Relaxed structures from a DFT study of an O vacancy in amorphous In2O3

They can include metastable forms and reference structures, such as a clean host or a free molecule. Learned potentials proposed many of the starting structures, and made any amorphous part.

A periodic cell (In72O107, charge +2), relaxed in HSE06:
179
Lattice="13.4645 0 0 0 13.4645 0 0 0 13.4645" pbc="T T T"
O 0.509 4.15 0.04
O 8.471 1.639 0.241
In 7.078 0.063 0.302
O 2.31 1.95 0.257
In 7.842 5.129 0.296
O 4.136 7.698 0.279
In 10.502 1.037 0.423
O 11.472 5.586 0.399
In 4.922 3.144 0.519
In 13.451 6.257 0.608
In 3.84 0.007 0.662
In 0.803 0.587 0.651
In 10.459 7.624 0.654
In 8.839 10.626 0.72
O 5.574 12 0.653
O 12.318 13.328 0.665
In 3.277 5.944 0.92
In 6.213 7.763 0.887
O 2.028 12.405 0.997
O 11.524 2.741 1.074
O 12.461 8 1.111
O 8.569 6.934 1.247
O 9.841 12.56 1.276
O 6.056 5.719 1.49
O 13.023 10.839 1.649
O 10.162 9.46 1.786
O 3.52 4.056 1.92
O 2.092 9.128 1.88
In 1.385 3.551 2.011
O 8.889 4.321 2.096
O 1.369 5.732 2.09
In 11.032 4.527 2.151
O 6.044 2.991 2.309
O 7.22 0.469 2.36
In 11.649 12.197 2.381
O 0.732 1.638 2.529
In 8.135 2.46 2.519
O 5.771 8.973 2.525
In 5.882 11.061 2.546
O 3.871 0.832 2.584
In 1.672 11.095 2.565
O 7.963 11.03 2.699
In 12.547 9.119 2.837
O 9.993 1.378 2.941
O 3.781 6.636 3.091
In 3.82 8.774 3.089
O 3.828 10.906 3.148
In 5.223 4.908 3.213
In 8.849 12.966 3.221
O 12.767 3.895 3.264
In 8.529 6.268 3.25
In 12.071 1.872 3.459
O 10.592 6.103 3.472
In 5.604 1.218 3.653
In 9.336 9.689 3.835
O 12.522 13.37 3.792
In 1.861 6.754 3.883
In 2.265 1.153 4.043
O 10.369 11.592 3.96
O 0.075 7.705 4.135
O 1.93 12.563 4.112
O 0.207 10.512 4.214
O 5.869 12.455 4.229
O 8.195 8.055 4.297
O 6.992 5.536 4.359
O 11.162 8.882 4.407
O 7.286 2.217 4.548
O 1.852 3.117 4.56
O 2.669 8.647 4.919
In 3.863 12.099 4.88
In 11.737 7.009 5.027
O 4.863 4.055 5.075
O 4.148 0.8 5.262
In 0.027 3.99 5.336
In 0.107 12.392 5.312
O 8.552 13.156 5.35
O 12.03 2.455 5.6
O 1.562 5.55 5.561
O 5.624 9.982 5.613
In 6.802 8.258 5.75
In 6.893 4.051 5.764
In 0.623 9.255 5.829
In 6.894 11.682 5.884
In 3.077 4.005 6.043
O 8.569 10.507 6.015
In 10.236 12.049 6.006
O 11.991 5.265 6.059
O 1.232 0.483 6.276
In 8.309 1.495 6.314
O 8.942 3.467 6.388
O 5.105 7.413 6.609
O 11.942 13.111 6.638
In 3.885 9.194 6.665
O 12.831 7.807 6.833
O 3.432 11.465 6.79
In 10.813 3.888 7.005
O 0.511 11.11 7.105
In 4.769 1.113 7.221
In 13.052 1.46 7.236
O 6.485 2.331 7.155
In 1.385 6.549 7.373
O 3.525 2.711 7.55
O 0.522 3.374 7.528
O 7.967 8.24 7.49
O 1.905 8.581 7.485
O 10.83 10.799 7.488
O 6.173 12.733 7.563
O 6.985 5.187 7.678
O 3.159 5.418 7.808
In 1.932 12.736 7.906
O 8.868 0.678 8.122
In 9.122 9.88 8.126
In 5.113 6.156 8.234
In 8.526 6.52 8.322
O 10.384 5.582 8.416
O 11.554 2.58 8.546
In 12.287 11.88 8.454
In 11.874 7.174 8.627
O 4.583 9.63 8.595
O 3.766 0.115 8.761
O 0.131 5.961 8.85
In 4.636 11.641 8.754
O 0.201 0.128 8.885
In 6.888 3.311 8.941
O 10.293 8.469 9.213
In 1.198 9.655 9.202
In 3.216 3.768 9.266
In 7.402 13.19 9.372
In 13.28 3.905 9.465
O 2.365 11.359 9.547
In 10.107 1.481 9.618
O 5.25 4.367 9.64
O 8.598 11.358 9.556
O 12.826 10.356 9.79
O 8.769 3.267 9.896
O 11.217 13.083 9.973
O 6.404 1.595 10.096
O 4.894 6.842 10.159
O 8.328 6.379 10.338
O 2.264 8.292 10.349
O 1.725 4.708 10.502
In 4.396 8.775 10.463
O 5.75 12.303 10.493
O 12.662 7.631 10.601
In 9.849 5.01 10.659
In 12.89 0.656 10.833
O 3.312 2.402 10.78
In 1.054 6.689 10.829
O 6.443 9.33 10.833
In 4.609 0.814 10.867
O 11.848 4.652 10.876
In 11.364 9.177 10.929
O 8.717 0.565 10.971
O 0.194 2.549 11.098
In 9.657 12.14 11.181
In 5.391 5.365 11.548
In 7.886 8.084 11.591
In 2.273 11.632 11.633
In 8.031 2.51 11.827
O 11.177 1.659 11.899
In 1.994 3.293 12.128
O 3.906 10.114 12.054
O 0.513 12.913 12.088
O 3.518 13.101 12.114
O 9.882 8.289 12.215
In 6.041 10.864 12.203
O 11.043 10.902 12.175
O 1.035 10.173 12.447
O 9.26 4.197 12.481
In 12.053 3.539 12.625
O 6.513 3.804 12.602
O 6.753 6.628 12.568
O 8.018 11.92 12.676
O 3.815 4.609 12.756
O 1.554 6.931 12.888
In 12.897 11.352 13.054
O 5.396 1.238 13.183
In 2.457 8.877 13.255
O 7.256 9.401 13.433

A periodic cell (In72O107, charge +2), relaxed in r2SCAN:
179
Lattice="13.4645 0 0 0 13.4645 0 0 0 13.4645" pbc="T T T"
In 7.063 0.235 0.15
O 0.497 4.33 0.067
O 2.575 1.981 0.227
O 8.485 1.8 0.295
In 0.735 0.767 0.36
In 7.982 5.308 0.371
In 10.486 1.065 0.526
In 13.451 6.432 0.458
O 5.575 12.033 0.574
O 12.261 13.335 0.587
In 3.836 13.418 0.553
In 4.543 2.913 0.705
O 4.11 7.88 0.66
O 12.688 8.344 0.709
In 8.717 10.826 0.661
O 11.483 5.917 0.859
In 3.208 6.005 0.905
In 10.61 7.949 0.915
O 1.96 12.574 0.891
In 6.298 7.884 1.006
O 11.542 2.8 1.209
O 9.761 12.68 1.315
O 8.736 7.151 1.392
O 10.293 9.957 1.556
O 13.141 10.97 1.589
O 6.483 5.958 1.915
O 1.906 9.229 1.916
O 3.396 4.177 2.025
In 1.218 3.787 2.13
O 1.322 5.969 2.107
O 8.863 4.405 2.163
O 7.15 0.476 2.288
O 5.97 3.09 2.264
In 10.976 4.57 2.302
In 11.573 12.069 2.338
O 0.72 1.747 2.357
In 8.077 2.498 2.418
O 3.953 0.957 2.457
In 5.888 11.184 2.508
In 1.675 11.32 2.498
O 5.84 9.102 2.604
In 13.128 9.075 2.582
O 7.974 11.066 2.706
In 3.826 8.828 2.931
O 9.957 1.452 2.971
O 3.788 11.004 3.027
O 3.877 6.662 3.13
In 5.212 4.97 3.225
In 8.823 13.017 3.241
O 12.808 4.001 3.337
In 8.387 6.298 3.31
O 11.163 8.349 3.261
In 12.095 1.9 3.365
In 9.474 9.686 3.627
In 5.621 1.254 3.701
O 12.48 13.385 3.672
In 2.296 1.222 3.829
In 2.009 6.756 3.999
O 0.182 10.587 4.147
O 10.408 11.521 4.069
O 1.907 12.676 4.098
O 10.323 5.546 4.178
O 0.221 7.748 4.16
O 5.851 12.43 4.253
O 8.44 8.108 4.382
O 7.332 2.269 4.462
O 1.889 3.14 4.499
O 6.947 5.848 4.75
In 11.754 7.085 4.756
O 2.749 8.705 4.81
In 3.83 12.143 4.856
O 4.937 3.948 5.001
O 4.145 0.829 5.259
In 13.463 12.46 5.262
O 8.467 13.097 5.307
In 0.16 3.998 5.41
O 11.971 2.61 5.59
O 5.747 9.732 5.603
O 1.79 5.516 5.656
In 0.592 9.308 5.739
In 6.912 4.064 5.813
In 6.896 7.936 5.793
In 6.879 11.494 5.844
In 3.195 3.881 6.029
In 10.663 4.389 6.051
O 12.412 5.57 6.057
O 1.113 0.546 6.247
In 8.357 1.477 6.233
O 8.604 10.473 6.208
In 10.118 12.043 6.179
O 8.925 3.464 6.354
O 12.195 8.389 6.373
In 3.951 9.074 6.549
O 5.069 7.244 6.685
O 3.42 11.335 6.699
O 11.882 13.118 6.65
O 6.553 2.313 7.055
O 0.503 11.105 7.051
In 4.892 1.028 7.318
In 12.959 1.463 7.279
O 1.771 8.445 7.287
O 3.538 2.593 7.548
O 0.509 3.45 7.531
In 1.591 6.403 7.541
O 6.128 12.557 7.504
O 8.04 7.972 7.598
O 10.804 10.777 7.653
O 6.983 5.044 7.83
O 10.445 5.614 7.844
In 1.919 12.7 7.775
O 8.987 0.484 7.955
O 3.241 5.27 7.955
In 11.725 7.27 8.003
In 9.122 9.695 8.187
In 5.181 6.059 8.359
In 8.605 6.214 8.519
In 12.339 11.781 8.509
O 4.403 9.471 8.569
In 4.571 11.506 8.707
O 3.671 13.453 8.685
O 13.434 6.302 8.824
O 0.252 13.45 8.863
In 6.873 3.139 9.004
In 1.333 9.541 9.039
O 11.996 2.191 9.112
In 3.166 3.615 9.289
In 13.007 4.124 9.259
O 10.457 8.291 9.311
In 7.383 13.017 9.259
O 6.023 1.28 9.457
In 10.039 1.43 9.542
O 2.366 11.265 9.454
O 8.54 11.176 9.586
O 12.914 10.049 9.692
O 8.759 3.157 9.843
O 5.213 4.178 9.765
O 11.24 13.03 10.028
O 2.251 7.985 10.086
O 5.054 6.732 10.291
O 1.439 4.549 10.425
O 5.694 12.177 10.425
O 8.571 6.37 10.546
In 4.37 8.635 10.463
In 12.905 0.715 10.678
O 8.596 0.467 10.797
In 4.511 0.722 10.763
O 3.06 2.24 10.764
O 6.388 9.291 10.804
O 11.915 4.61 10.934
In 0.933 6.607 10.882
In 11.553 9.049 10.993
In 9.636 12.099 11.115
In 10.503 6.094 11.442
O 12.481 7.218 11.498
In 2.168 11.578 11.511
In 5.555 5.199 11.635
In 7.849 8.098 11.62
In 8.702 2.894 11.927
O 0.452 12.811 11.921
O 10.721 1.892 11.976
O 3.824 10.001 12.005
O 3.529 12.942 12.023
O 0.127 2.083 12.104
O 11.025 10.804 12.085
In 5.971 10.884 12.134
In 1.952 3.326 12.186
O 9.947 8.053 12.263
O 0.97 10.093 12.355
O 6.911 3.908 12.579
O 7.957 12.03 12.6
In 12.024 3.482 12.698
O 9.712 4.607 12.719
O 6.712 6.698 12.728
O 3.884 4.578 12.829
O 1.769 6.918 12.86
O 5.338 1.27 13.022
In 12.848 11.354 13.005
In 2.418 8.934 13.297
O 7.268 9.463 13.374

A periodic cell (In72O107, charge +2), relaxed in HSE06:
179
Lattice="13.4645 0 0 0 13.4645 0 0 0 13.4645" pbc="T T T"
O 0.493 4.321 0.048
In 7.051 0.236 0.153
O 2.563 1.965 0.202
In 0.729 0.758 0.349
O 8.469 1.794 0.299
In 7.982 5.326 0.396
In 10.47 1.076 0.543
In 13.447 6.436 0.463
In 3.837 13.411 0.527
O 4.092 7.821 0.6
O 5.561 12.031 0.581
O 12.255 13.351 0.587
In 4.509 2.891 0.731
O 12.691 8.34 0.734
In 8.675 10.826 0.68
O 11.499 5.924 0.872
In 3.174 5.982 0.892
In 10.616 7.943 0.894
O 1.97 12.603 0.927
In 6.237 7.88 0.986
O 11.531 2.816 1.189
O 9.771 12.673 1.325
O 8.778 7.115 1.403
O 10.236 9.915 1.532
O 13.124 10.986 1.605
O 1.932 9.255 1.905
O 3.356 4.167 2.024
O 6.491 5.995 1.951
In 1.163 3.797 2.097
O 1.302 5.957 2.107
O 8.853 4.393 2.174
O 7.152 0.484 2.288
O 0.718 1.763 2.328
O 5.95 3.109 2.264
In 10.96 4.571 2.282
In 11.584 12.119 2.343
O 3.978 0.981 2.427
In 8.059 2.503 2.422
In 5.861 11.187 2.516
In 1.683 11.335 2.512
O 5.77 9.121 2.553
In 13.137 9.094 2.588
O 7.947 11.08 2.703
O 9.957 1.451 2.949
In 3.793 8.839 2.968
O 3.85 6.665 3.103
O 3.772 11.013 3.08
In 5.193 4.976 3.2
In 8.817 13.018 3.235
O 12.788 3.975 3.333
In 8.394 6.319 3.319
O 11.199 8.395 3.293
In 12.074 1.906 3.383
In 9.485 9.686 3.583
In 2.31 1.248 3.733
In 5.632 1.234 3.697
O 12.488 13.403 3.688
In 2.007 6.728 4.003
O 10.401 11.521 4.04
O 10.341 5.574 4.148
O 0.251 7.761 4.146
O 1.916 12.73 4.089
O 0.243 10.598 4.155
O 8.418 8.152 4.348
O 5.845 12.422 4.262
O 7.309 2.269 4.46
O 1.883 3.101 4.53
In 11.789 7.088 4.741
O 7.014 5.875 4.801
O 2.772 8.665 4.843
In 3.818 12.182 4.876
O 4.939 4.052 5.016
O 4.173 0.85 5.253
In 0.023 12.473 5.268
O 8.496 13.122 5.301
In 0.156 3.962 5.42
O 11.96 2.603 5.586
O 5.773 9.724 5.625
O 1.793 5.49 5.658
In 0.615 9.307 5.746
In 6.915 4.081 5.818
In 6.925 7.939 5.807
In 6.875 11.5 5.851
In 3.2 3.857 6.016
In 10.655 4.404 6.011
O 12.414 5.544 6.008
In 10.133 12.032 6.145
In 8.348 1.489 6.239
O 8.598 10.518 6.237
O 1.098 0.52 6.304
O 8.929 3.466 6.297
O 12.248 8.351 6.374
In 3.984 9.072 6.562
O 11.881 13.107 6.637
O 5.11 7.266 6.738
O 3.432 11.338 6.696
O 0.51 11.099 7.038
O 6.551 2.333 7.06
In 4.898 1.037 7.32
In 12.937 1.441 7.294
O 1.775 8.433 7.301
O 0.467 3.421 7.538
In 1.594 6.395 7.528
O 6.129 12.56 7.506
O 3.567 2.615 7.552
O 8.081 7.99 7.585
O 10.815 10.783 7.628
O 10.425 5.645 7.783
In 1.91 12.685 7.794
O 6.992 5.042 7.857
O 8.951 0.535 7.978
O 3.24 5.279 7.97
In 11.736 7.255 7.995
In 9.143 9.711 8.18
In 5.186 6.045 8.375
In 8.607 6.232 8.502
In 12.344 11.76 8.5
O 4.377 9.489 8.586
In 4.572 11.514 8.7
O 3.671 13.449 8.668
O 13.44 6.274 8.805
O 0.238 13.414 8.877
In 6.869 3.127 9.015
In 1.355 9.53 9.043
O 11.989 2.164 9.132
In 3.187 3.627 9.291
In 13.014 4.096 9.275
O 10.497 8.312 9.283
In 7.385 13.012 9.262
O 6.012 1.272 9.456
O 2.359 11.265 9.461
In 10.027 1.414 9.575
O 8.55 11.165 9.582
O 12.941 10.044 9.683
O 5.224 4.177 9.782
O 8.73 3.117 9.884
O 11.239 13.015 10.036
O 2.242 7.995 10.122
O 5.04 6.72 10.302
O 1.436 4.542 10.43
O 5.691 12.162 10.419
O 8.61 6.403 10.519
In 4.386 8.629 10.463
In 4.49 0.71 10.734
In 12.907 0.676 10.676
O 3.066 2.246 10.747
O 8.604 0.408 10.795
O 6.398 9.27 10.823
O 11.906 4.599 10.931
In 0.931 6.599 10.874
In 11.568 9.044 10.968
In 9.641 12.069 11.11
In 10.51 6.096 11.444
O 12.482 7.216 11.471
In 2.17 11.567 11.51
In 7.858 8.085 11.638
In 5.548 5.196 11.654
O 0.454 12.799 11.941
O 10.686 1.906 12.001
In 8.707 2.935 11.962
O 3.834 9.988 12.001
O 3.516 12.944 12.004
O 0.119 2.064 12.083
O 11.061 10.795 12.056
In 5.979 10.872 12.127
In 1.946 3.303 12.172
O 9.956 8.05 12.254
O 0.993 10.111 12.396
O 6.926 3.94 12.593
O 7.944 12.022 12.62
In 12.03 3.459 12.68
O 9.703 4.645 12.728
O 6.718 6.696 12.736
O 3.885 4.558 12.841
O 1.74 6.912 12.86
O 5.33 1.266 13.043
In 12.851 11.347 13.017
In 2.429 8.919 13.289
O 7.249 9.449 13.384

A periodic cell (In72O107, charge +2), relaxed in r2SCAN:
179
Lattice="13.4645 0 0 0 13.4645 0 0 0 13.4645" pbc="T T T"
O 0.528 4.112 0.093
In 7.049 0.129 0.222
O 4.164 7.618 0.196
O 8.46 1.716 0.303
O 2.309 1.883 0.29
In 7.923 5.188 0.304
In 10.485 1.069 0.532
In 4.983 3.127 0.468
O 11.507 5.581 0.494
In 10.539 7.655 0.62
O 5.546 12.027 0.6
O 12.256 13.319 0.612
In 3.795 0.043 0.656
In 0.752 0.551 0.68
In 0.006 6.225 0.689
In 8.868 10.672 0.694
In 3.21 5.914 0.833
In 6.224 7.801 0.865
O 12.54 8.057 1.004
O 2.009 12.372 0.955
O 11.553 2.759 1.165
O 8.687 6.998 1.169
O 9.799 12.577 1.262
O 13.026 10.848 1.593
O 10.252 9.52 1.736
O 6.396 5.878 1.787
O 2.098 9.084 1.845
O 3.564 4.082 1.878
In 1.417 3.523 2.084
O 8.88 4.341 2.106
O 1.408 5.699 2.126
O 7.141 0.468 2.32
O 6.037 3.047 2.287
In 11.015 4.554 2.258
O 5.726 9.053 2.406
In 11.605 12.151 2.356
In 8.109 2.463 2.472
In 1.658 11.072 2.535
In 5.85 11.128 2.504
O 3.849 0.835 2.615
O 0.707 1.613 2.561
O 7.944 11.029 2.651
In 12.54 9.117 2.8
O 9.971 1.369 2.916
O 3.805 6.659 3.091
In 3.825 8.792 3.112
O 3.788 10.91 3.139
In 5.183 4.947 3.211
In 8.378 6.292 3.169
In 8.784 12.967 3.208
O 12.79 3.948 3.314
In 12.073 1.895 3.449
O 10.468 6.092 3.553
In 5.573 1.251 3.7
O 12.474 13.366 3.746
In 9.319 9.704 3.82
In 1.863 6.759 3.898
O 0.021 7.629 4.026
O 10.336 11.611 3.963
In 2.24 1.131 4.135
O 8.081 8.128 4.105
O 1.888 12.539 4.097
O 0.19 10.48 4.168
O 5.84 12.425 4.225
O 11.143 8.898 4.378
O 7.315 2.261 4.486
O 1.855 3.141 4.526
O 6.925 5.765 4.604
O 2.604 8.617 4.942
In 3.826 12.095 4.889
O 4.861 3.963 5.006
In 11.702 7.009 4.994
O 4.148 0.77 5.333
In 0.032 12.389 5.262
O 8.45 13.121 5.311
In 0.029 4.03 5.379
O 5.602 9.775 5.518
O 12.019 2.483 5.605
O 1.597 5.548 5.587
In 6.719 7.927 5.619
In 6.884 4.052 5.761
In 6.822 11.508 5.832
In 0.634 9.295 5.854
O 8.586 10.475 5.99
In 10.152 12.076 6.033
In 3.1 3.963 6.052
O 1.203 0.473 6.227
In 8.327 1.491 6.248
O 11.996 5.316 6.153
O 8.959 3.478 6.388
O 4.978 7.268 6.591
O 11.868 13.156 6.634
O 12.828 7.84 6.732
In 3.869 9.119 6.677
O 3.377 11.329 6.756
O 6.515 2.332 7.038
O 0.41 11.149 7.031
In 10.813 3.898 7.052
In 13.051 1.462 7.22
O 8.005 8.073 7.33
In 4.843 1.048 7.36
In 1.46 6.558 7.401
O 3.542 2.645 7.545
O 0.544 3.356 7.547
O 10.808 10.766 7.476
O 6.108 12.552 7.515
O 1.845 8.603 7.597
O 6.948 5.105 7.708
O 3.148 5.343 7.861
In 1.869 12.607 7.865
O 8.905 0.545 8.011
In 9.082 9.776 8.029
In 5.106 6.081 8.264
In 8.514 6.384 8.307
In 12.221 11.912 8.424
O 10.434 5.577 8.536
In 11.905 7.16 8.46
O 11.568 2.588 8.598
O 4.634 9.51 8.588
O 3.632 13.434 8.733
O 0.131 5.924 8.816
In 4.557 11.524 8.755
O 0.176 0.114 8.859
In 6.862 3.197 8.936
O 10.297 8.404 9.153
In 3.182 3.67 9.275
In 7.351 13.064 9.254
O 6.013 1.326 9.451
In 10.004 1.485 9.544
In 13.229 3.897 9.488
In 1.036 9.483 9.482
O 2.282 11.203 9.549
O 8.592 11.261 9.517
O 5.223 4.25 9.681
O 8.707 3.215 9.871
O 12.755 10.582 9.934
O 11.156 13.144 10.039
O 5.016 6.8 10.174
O 8.247 6.393 10.331
O 12.923 7.939 10.285
O 1.673 4.598 10.514
O 2.314 8.148 10.479
In 4.389 8.706 10.485
O 5.701 12.223 10.479
In 12.89 0.622 10.785
In 4.528 0.712 10.787
O 3.166 2.268 10.766
In 0.999 6.562 10.848
In 11.339 9.215 10.812
O 6.412 9.338 10.828
O 8.53 0.554 10.875
In 10.125 5.715 10.937
O 12.078 4.983 11.024
O 0.004 2.535 11.202
In 9.56 12.157 11.164
In 5.491 5.294 11.529
In 7.85 8.08 11.564
In 2.232 11.595 11.627
In 8.532 2.675 11.903
O 10.787 1.901 11.958
O 10.076 7.806 11.974
O 3.877 10.087 12.069
O 0.463 12.873 12.077
O 3.48 13.056 12.111
In 1.946 3.221 12.165
O 10.858 10.786 12.226
In 5.999 10.882 12.19
O 0.967 10.084 12.353
O 9.495 4.475 12.495
O 6.693 3.804 12.619
O 6.748 6.621 12.613
In 11.967 3.627 12.682
O 3.872 4.543 12.708
O 7.975 11.952 12.661
O 1.553 6.842 12.902
In 12.82 11.283 12.983
O 5.351 1.242 13.082
In 2.449 8.827 13.209
O 7.392 9.361 13.344

A periodic cell (In72O107, charge +2), relaxed in HSE06:
179
Lattice="13.4645 0 0 0 13.4645 0 0 0 13.4645" pbc="T T T"
O 0.527 4.106 0.079
In 7.031 0.136 0.231
O 4.13 7.609 0.228
O 8.437 1.714 0.308
O 2.273 1.857 0.252
In 7.903 5.205 0.335
In 4.994 3.141 0.481
O 11.517 5.574 0.492
In 3.778 0.064 0.638
In 10.467 1.083 0.551
In 10.527 7.682 0.641
O 5.542 12.026 0.604
O 12.248 13.328 0.603
In 0.732 0.552 0.7
In -0.001 6.226 0.677
In 8.801 10.694 0.71
In 3.194 5.898 0.834
In 6.189 7.802 0.871
O 2.004 12.401 0.975
O 12.521 8.032 1.055
O 11.552 2.761 1.171
O 8.702 6.985 1.203
O 9.791 12.588 1.269
O 13.015 10.857 1.598
O 10.2 9.548 1.688
O 6.379 5.894 1.795
O 2.093 9.118 1.843
O 3.543 4.077 1.876
In 1.387 3.536 2.066
O 8.877 4.335 2.117
O 1.393 5.705 2.119
O 7.146 0.474 2.326
O 6.029 3.061 2.303
In 11.013 4.552 2.25
In 11.588 12.149 2.342
O 5.689 9.062 2.396
In 8.098 2.47 2.488
In 1.675 11.097 2.538
In 5.829 11.126 2.506
O 3.859 0.835 2.608
O 0.722 1.63 2.561
O 7.922 11.043 2.661
In 12.618 9.115 2.811
O 9.966 1.375 2.915
O 3.791 6.653 3.091
In 3.799 8.786 3.105
In 5.186 4.954 3.217
In 8.403 6.295 3.195
O 3.784 10.903 3.166
In 8.783 12.973 3.209
O 12.789 3.93 3.309
In 12.071 1.886 3.455
O 10.478 6.059 3.573
In 5.58 1.232 3.689
O 12.482 13.356 3.717
In 9.336 9.698 3.781
In 1.877 6.724 3.917
O 10.328 11.603 3.95
In 2.26 1.141 4.109
O 0.064 7.633 4.06
O 8.102 8.135 4.121
O 1.902 12.561 4.093
O 0.234 10.477 4.168
O 5.836 12.41 4.232
O 11.158 8.868 4.295
O 7.294 2.255 4.494
O 1.864 3.124 4.561
O 6.964 5.761 4.615
O 2.633 8.595 4.948
In 3.826 12.107 4.892
O 4.869 4.035 5.033
In 11.721 7.005 4.98
In 0.044 12.393 5.244
O 4.162 0.776 5.327
O 8.472 13.137 5.307
In 0.035 4.006 5.377
O 12.037 2.465 5.591
O 1.605 5.528 5.605
O 5.639 9.768 5.558
In 6.763 7.945 5.653
In 6.896 4.06 5.773
In 0.646 9.273 5.847
In 6.833 11.509 5.833
O 8.589 10.489 6.004
In 10.154 12.069 6.014
In 3.114 3.95 6.06
O 12.008 5.293 6.111
O 1.198 0.458 6.23
In 8.315 1.494 6.253
O 8.97 3.466 6.366
O 5.031 7.281 6.631
O 11.877 13.139 6.608
O 12.784 7.86 6.721
In 3.895 9.106 6.668
O 3.391 11.32 6.741
O 6.512 2.345 7.047
In 10.814 3.912 7.035
O 0.423 11.139 6.997
In 13.046 1.451 7.207
O 8.052 8.067 7.347
In 4.845 1.053 7.353
In 1.474 6.529 7.414
O 10.796 10.794 7.476
O 6.115 12.552 7.509
O 3.554 2.652 7.558
O 0.512 3.338 7.564
O 1.839 8.57 7.572
O 6.958 5.099 7.738
In 1.873 12.586 7.838
O 3.165 5.338 7.87
O 8.874 0.568 8.018
In 9.101 9.781 8.038
In 5.118 6.071 8.279
In 8.524 6.373 8.323
In 12.238 11.9 8.395
O 10.442 5.599 8.484
In 11.909 7.171 8.459
O 11.535 2.59 8.576
O 4.594 9.517 8.593
In 4.571 11.523 8.727
O 3.63 13.419 8.701
O 0.185 0.091 8.826
O 0.128 5.923 8.809
In 6.84 3.177 8.954
O 10.336 8.436 9.16
In 3.184 3.673 9.283
In 7.35 13.062 9.26
O 5.987 1.308 9.446
In 1.065 9.472 9.437
In 9.989 1.484 9.54
In 13.197 3.896 9.483
O 2.278 11.204 9.539
O 8.595 11.26 9.516
O 5.22 4.246 9.702
O 8.663 3.176 9.897
O 12.791 10.545 9.86
O 11.179 13.171 10.037
O 5.021 6.793 10.184
O 8.301 6.451 10.341
O 12.923 7.913 10.299
O 2.315 8.135 10.439
O 1.655 4.589 10.512
In 4.391 8.698 10.477
O 5.689 12.21 10.458
In 12.944 0.588 10.742
In 4.482 0.686 10.74
O 3.145 2.258 10.751
In 1.013 6.564 10.838
In 11.378 9.225 10.802
O 6.399 9.337 10.847
O 8.547 0.522 10.861
O 12.041 4.957 11.021
In 10.144 5.786 11.009
In 9.572 12.155 11.148
O 13.438 2.514 11.182
In 5.484 5.293 11.547
In 7.834 8.09 11.589
In 2.236 11.577 11.61
In 8.56 2.709 11.934
O 10.721 1.956 12.008
O 10.086 7.839 12.002
In 1.925 3.201 12.148
O 3.868 10.061 12.062
O 0.471 12.859 12.066
O 3.5 13.023 12.098
O 10.919 10.815 12.16
In 5.981 10.891 12.181
O 0.978 10.097 12.381
O 9.451 4.534 12.509
O 6.684 3.824 12.647
O 6.735 6.63 12.624
In 11.963 3.62 12.686
O 3.871 4.541 12.716
O 7.963 11.958 12.664
O 1.533 6.854 12.895
In 12.834 11.298 12.994
O 5.333 1.25 13.126
In 2.443 8.829 13.222
O 7.36 9.357 13.356
